Relaxed structures: Pbcn V2C(010) on P63/mmc V2GaC(0001)

2 cells of V2C(010) on 6 of V2GaC(0001), with [001] along [1-100]; the film is strained by +0.9% and −3.0% in the plane and +0.9% along its normal. The learned potential PET-MAD placed the film on the substrate, for up to three pairs of terminations. DFT then relaxed up to 6 Å on each side of the interface, with the rest of the substrate held and the rest of the film rigid, and the same atoms of each slab alone.

The interface (32 C, 12 Ga and 64 V atoms), relaxed in r2SCAN+rVV10:
108
Lattice="0 5.0438 0 -8.7361 0 0 0 0 40.32" pbc="T T F"
Ga -5.823 1.687 7.439
Ga -2.911 1.687 7.439
Ga 0.001 1.687 7.439
Ga -7.279 4.208 7.439
Ga -4.367 4.208 7.439
Ga -1.455 4.208 7.439
V -7.28 0.843 9.524
V -4.368 0.843 9.524
V -1.456 0.843 9.524
V -5.824 3.365 9.524
V -2.912 3.365 9.524
V 0 3.365 9.524
C -5.826 0.003 10.625
C -2.914 0.003 10.625
C -0.002 0.003 10.625
C -7.282 2.525 10.625
C -4.37 2.525 10.625
C -1.458 2.525 10.625
V -5.825 1.684 11.727
V -2.913 1.684 11.727
V -0.001 1.684 11.727
V -7.281 4.206 11.727
V -4.369 4.206 11.727
V -1.457 4.206 11.727
Ga -1.486 0.818 13.841
Ga -7.305 0.858 13.795
Ga -4.322 0.856 13.811
Ga -2.884 3.333 13.829
Ga -5.802 3.388 13.787
Ga -0.048 3.362 13.812
V -5.801 1.699 15.829
V -7.304 4.188 15.827
V -0.055 1.685 15.91
V -4.308 4.216 15.875
V -2.875 1.698 16.015
V -1.504 4.179 16.01
C -5.813 0.02 16.873
C -7.265 2.488 16.905
C -0.02 5.035 16.939
C -4.386 2.547 16.977
C -2.915 0.005 17.124
C -1.454 2.531 17.181
V -7.273 0.791 17.979
V -5.84 3.433 17.988
V -4.453 0.833 18.103
V -8.621 3.38 18.11
V -1.36 0.815 18.314
V -3.101 3.394 18.323
C -4.451 4.368 19.643
C -0.042 4.867 19.707
V -3.202 1.008 20.146
V -7.746 1.511 20.131
V -1.276 3.214 20.085
V -5.506 2.679 20.15
V -5.527 0.251 21.182
V -7.692 3.936 21.186
V -1.158 0.543 21.35
V -3.333 3.682 21.341
C -4.375 1.937 21.48
C -0.124 2.278 21.457
C -6.613 4.633 22.783
C -2.247 4.629 22.818
V -7.738 1.253 22.866
V -5.486 2.965 22.87
V -1.115 3.018 22.946
V -3.372 1.203 22.954
V -5.486 0.457 24.216
V -1.11 0.468 24.236
V -7.746 3.762 24.209
V -3.38 3.752 24.235
C -6.615 2.111 24.274
C -2.242 2.112 24.316
C -4.429 4.633 25.723
C -0.061 4.633 25.723
V -7.683 1.238 25.767
V -3.315 1.238 25.767
V -5.543 2.983 25.771
V -1.175 2.983 25.771
V -5.54 0.459 27.137
V -1.172 0.459 27.137
V -7.681 3.76 27.134
V -3.313 3.76 27.134
C -4.428 2.111 27.181
C -0.06 2.111 27.181
C -6.612 4.63 28.613
C -2.244 4.63 28.613
V -7.741 1.225 28.66
V -3.373 1.225 28.66
V -5.484 2.994 28.66
V -1.116 2.994 28.66
V -5.472 0.478 30.006
V -1.104 0.478 30.006
C -6.612 2.109 30.042
C -2.244 2.109 30.042
V -7.755 3.739 30.005
V -3.387 3.739 30.005
C -4.429 4.629 31.503
C -0.061 4.629 31.503
V -7.603 1.195 31.569
V -3.235 1.195 31.569
V -5.622 3.02 31.569
V -1.254 3.02 31.569
V -5.533 0.536 32.811
V -1.165 0.536 32.811
V -7.697 3.68 32.816
V -3.329 3.68 32.816
C -4.427 2.107 32.923
C -0.059 2.107 32.923

The strained slab of Pbcn V2C(010) alone (20 C and 40 V atoms), relaxed in r2SCAN+rVV10:
60
Lattice="0 5.0438 0 -8.7361 0 0 0 0 26.88" pbc="T T F"
C -4.417 4.614 7.024
C -0.049 4.614 7.024
V -7.698 1.156 7.051
V -3.33 1.156 7.051
V -5.503 3.027 7.051
V -1.135 3.027 7.051
V -5.606 0.493 8.309
V -1.238 0.493 8.309
V -7.596 3.69 8.309
V -3.227 3.69 8.309
C -4.417 2.092 8.365
C -0.049 2.092 8.365
C -6.601 4.614 9.836
C -2.233 4.614 9.836
V -7.733 1.215 9.871
V -3.365 1.215 9.871
V -5.468 2.968 9.872
V -1.101 2.968 9.872
V -5.473 0.446 11.218
V -1.105 0.446 11.218
V -7.729 3.738 11.218
V -3.361 3.738 11.218
C -6.601 2.092 11.269
C -2.233 2.092 11.269
C -4.417 4.614 12.711
C -0.049 4.614 12.711
V -7.671 1.219 12.755
V -3.303 1.219 12.755
V -5.531 2.965 12.758
V -1.163 2.965 12.758
V -5.528 0.44 14.124
V -1.16 0.44 14.124
V -7.669 3.741 14.122
V -3.301 3.741 14.122
C -4.416 2.092 14.168
C -0.048 2.092 14.168
V -7.729 1.207 15.647
V -3.361 1.207 15.647
V -5.472 2.975 15.647
V -1.104 2.975 15.647
C -6.6 4.612 15.601
C -2.232 4.612 15.601
V -5.46 0.46 16.993
V -1.092 0.46 16.993
C -6.601 2.09 17.03
C -2.232 2.09 17.03
V -7.743 3.72 16.993
V -3.375 3.72 16.993
C -4.417 4.61 18.49
C -0.049 4.61 18.49
V -7.591 1.176 18.557
V -3.223 1.176 18.557
V -5.609 3.001 18.556
V -1.242 3.001 18.556
V -5.521 0.517 19.798
V -1.153 0.517 19.798
V -7.685 3.661 19.803
V -3.317 3.661 19.803
C -4.415 2.089 19.91
C -0.047 2.089 19.91

The interface (32 C, 12 Ga and 64 V atoms), relaxed in r2SCAN+rVV10:
108
Lattice="0 5.0438 0 -8.7361 0 0 0 0 40.32" pbc="T T F"
Ga -5.823 1.687 7.383
Ga -2.911 1.687 7.383
Ga 0.001 1.687 7.383
Ga -7.279 4.208 7.383
Ga -4.367 4.208 7.383
Ga -1.455 4.208 7.383
V -7.28 0.843 9.468
V -4.368 0.843 9.468
V -1.456 0.843 9.468
V -5.824 3.365 9.468
V -2.912 3.365 9.468
V 0 3.365 9.468
C -5.826 0.003 10.569
C -2.914 0.003 10.569
C -0.002 0.003 10.569
C -7.282 2.525 10.569
C -4.37 2.525 10.569
C -1.458 2.525 10.569
V -5.825 1.684 11.671
V -2.913 1.684 11.671
V -0.001 1.684 11.671
V -7.281 4.206 11.671
V -4.369 4.206 11.671
V -1.457 4.206 11.671
Ga -1.416 0.865 13.735
Ga -2.928 3.396 13.724
Ga -7.252 0.805 13.793
Ga -4.426 0.85 13.753
Ga -5.869 3.324 13.778
Ga -8.676 3.354 13.759
V -2.941 1.713 15.746
V -4.434 4.196 15.809
V -1.404 4.205 15.765
V -8.661 1.689 15.87
V -5.87 1.678 15.973
V -7.24 4.156 15.98
C -2.895 0.009 16.763
C -1.465 2.547 16.817
C -0.014 0.002 16.941
C -4.34 2.515 16.919
C -5.809 5.006 17.078
C -7.284 2.499 17.192
V -1.531 0.916 17.88
V -2.894 3.446 17.931
V -4.238 0.76 18.022
V -0.123 3.386 18.114
V -7.355 0.736 18.228
V -5.573 3.326 18.287
C -4.15 4.194 19.553
C -8.264 4.352 19.806
V -0.607 0.947 20.017
V -3.198 2.411 20.041
V -7.288 2.668 20.027
V -5.135 0.881 20.196
V -2.893 4.988 21.043
C -1.856 1.722 21.333
V -0.77 3.416 21.323
V -7.396 0.127 21.412
V -5.11 3.418 21.379
C -6.309 1.805 21.486
V -0.794 0.833 22.746
V -3.014 2.586 22.712
C -1.912 4.232 22.738
V -5.165 0.865 22.799
V -7.441 2.686 22.79
C -6.261 4.273 22.805
V -2.953 0.073 24.236
C -8.476 1.729 24.229
C -4.064 1.735 24.222
V -7.323 0.099 24.294
V -5.222 3.371 24.28
V -0.869 3.373 24.265
V -5.202 0.856 25.623
V -0.835 0.856 25.623
V -7.344 2.603 25.623
V -2.976 2.603 25.623
C -8.456 4.251 25.668
C -4.088 4.251 25.668
C -6.273 1.729 27.106
C -1.905 1.729 27.106
V -5.159 3.378 27.15
V -0.791 3.378 27.15
V -7.387 0.08 27.154
V -3.019 0.08 27.154
V -5.147 0.847 28.503
V -0.779 0.847 28.503
V -7.398 2.608 28.502
V -3.03 2.608 28.502
C -6.272 4.249 28.558
C -1.904 4.249 28.558
V -7.34 0.093 30.027
V -2.972 0.093 30.027
C -8.457 1.726 29.979
C -4.09 1.726 29.979
V -5.206 3.362 30.027
V -0.838 3.362 30.027
V -5.209 0.85 31.422
V -0.841 0.85 31.422
V -7.336 2.603 31.417
V -2.968 2.603 31.417
C -8.456 4.248 31.467
C -4.088 4.248 31.467
V -7.198 0.075 32.748
V -2.83 0.075 32.748
V -5.346 3.377 32.747
V -0.978 3.377 32.747
C -6.273 1.727 32.935
C -1.905 1.727 32.935

The strained slab of Pbcn V2C(010) alone (20 C and 40 V atoms), relaxed in r2SCAN+rVV10:
60
Lattice="0 5.0438 0 -8.7361 0 0 0 0 26.88" pbc="T T F"
C -8.438 4.24 6.931
C -4.07 4.24 6.931
V -5.017 0.814 7.085
V -0.65 0.813 7.084
V -7.497 2.619 7.086
V -3.128 2.62 7.085
V -7.381 0.078 8.437
V -3.013 0.078 8.437
C -6.255 1.718 8.351
C -1.887 1.718 8.351
V -5.128 3.357 8.437
V -0.76 3.357 8.436
V -5.13 0.851 9.789
V -0.762 0.851 9.789
V -7.378 2.586 9.79
V -3.01 2.586 9.79
C -6.254 4.24 9.845
C -1.886 4.24 9.845
V -7.303 0.075 11.327
V -2.935 0.075 11.327
C -8.438 1.718 11.277
C -4.07 1.718 11.277
V -5.204 3.363 11.326
V -0.836 3.363 11.326
V -5.184 0.846 12.676
V -0.816 0.846 12.676
V -7.325 2.593 12.676
V -2.957 2.593 12.676
C -8.437 4.24 12.721
C -4.069 4.24 12.721
V -7.368 0.069 14.207
V -3 0.069 14.207
C -6.254 1.719 14.159
C -1.886 1.719 14.159
V -5.14 3.368 14.203
V -0.772 3.368 14.203
V -5.128 0.837 15.556
V -0.76 0.837 15.556
V -7.379 2.598 15.555
V -3.011 2.598 15.555
C -6.253 4.239 15.611
C -1.885 4.239 15.611
C -8.438 1.716 17.031
C -4.071 1.716 17.031
V -7.321 0.083 17.08
V -2.953 0.083 17.08
V -5.187 3.352 17.08
V -0.819 3.352 17.08
V -5.19 0.84 18.475
V -0.822 0.84 18.475
V -7.317 2.592 18.47
V -2.949 2.592 18.47
C -8.437 4.237 18.52
C -4.069 4.237 18.52
V -7.179 0.065 19.801
V -2.811 0.065 19.801
V -5.327 3.367 19.8
V -0.959 3.367 19.8
C -6.254 1.716 19.988
C -1.886 1.716 19.988
